Relaxed structures from a DFT study of one Ag atom on free-standing monolayer h-BN with a single B vacancy, at 6% biaxial tension

They can include metastable forms and reference structures, such as a clean host or a free molecule. Learned potentials proposed many of the starting structures, and made any amorphous part.

A slab (AgB35N36), relaxed in r2SCAN+rVV10:
72
Lattice="15.8962 0 0 -7.9481 13.7665 0 0 0 14" pbc="T T F"
B 5.344 -0.001 6.492
B 7.947 0.002 6.49
B 10.55 -0.001 6.492
N 2.672 1.543 6.533
N 5.315 1.533 6.499
N 7.947 1.532 6.494
N 10.578 1.533 6.499
N 13.222 1.543 6.533
B 3.987 2.303 6.509
B 6.628 2.299 6.496
B 9.265 2.299 6.496
B 11.906 2.303 6.509
B -1.358 2.398 6.539
B 1.355 2.398 6.539
N 3.984 3.838 6.499
N 6.626 3.827 6.497
N 9.267 3.827 6.497
N 11.909 3.838 6.499
N -1.354 3.907 6.494
N 1.351 3.907 6.494
B -2.673 4.629 6.492
B -0.001 4.643 6.492
B 2.671 4.629 6.492
B 5.304 4.592 6.496
B 7.947 4.589 6.497
B 10.589 4.592 6.496
N -2.658 6.141 6.489
N -0.001 6.15 6.488
N 2.655 6.141 6.489
N 5.299 6.118 6.494
N 7.947 6.113 6.497
N 10.595 6.118 6.494
B -1.329 6.899 6.487
B 1.326 6.899 6.487
B 3.974 6.883 6.49
B 6.623 6.876 6.496
B 9.271 6.876 6.496
B 11.92 6.883 6.49
N -3.96 8.396 6.489
N -1.321 8.416 6.488
N 1.319 8.416 6.488
N 3.957 8.396 6.489
N 6.616 8.396 6.5
N 9.278 8.396 6.5
B -5.276 9.138 6.492
B 5.274 9.138 6.492
B -2.639 9.168 6.487
B -0.001 9.178 6.487
B 2.636 9.168 6.487
B 7.947 9.161 6.509
N -5.242 10.641 6.494
N 5.239 10.641 6.494
N -2.624 10.692 6.488
N -0.001 10.702 6.488
N 2.621 10.692 6.488
N 7.947 10.68 6.533
B -6.551 11.392 6.539
B -3.929 11.445 6.492
B 3.926 11.445 6.492
B 6.548 11.392 6.539
B -1.311 11.467 6.487
B 1.308 11.467 6.487
N -3.889 12.985 6.494
N -1.303 12.997 6.489
N 1.301 12.997 6.489
N 3.887 12.985 6.494
B -5.194 13.743 6.539
B 5.191 13.743 6.539
N -0.001 1.865 6.633
N -6.334 12.834 6.633
N 6.332 12.834 6.633
Ag -0.001 0 7.513
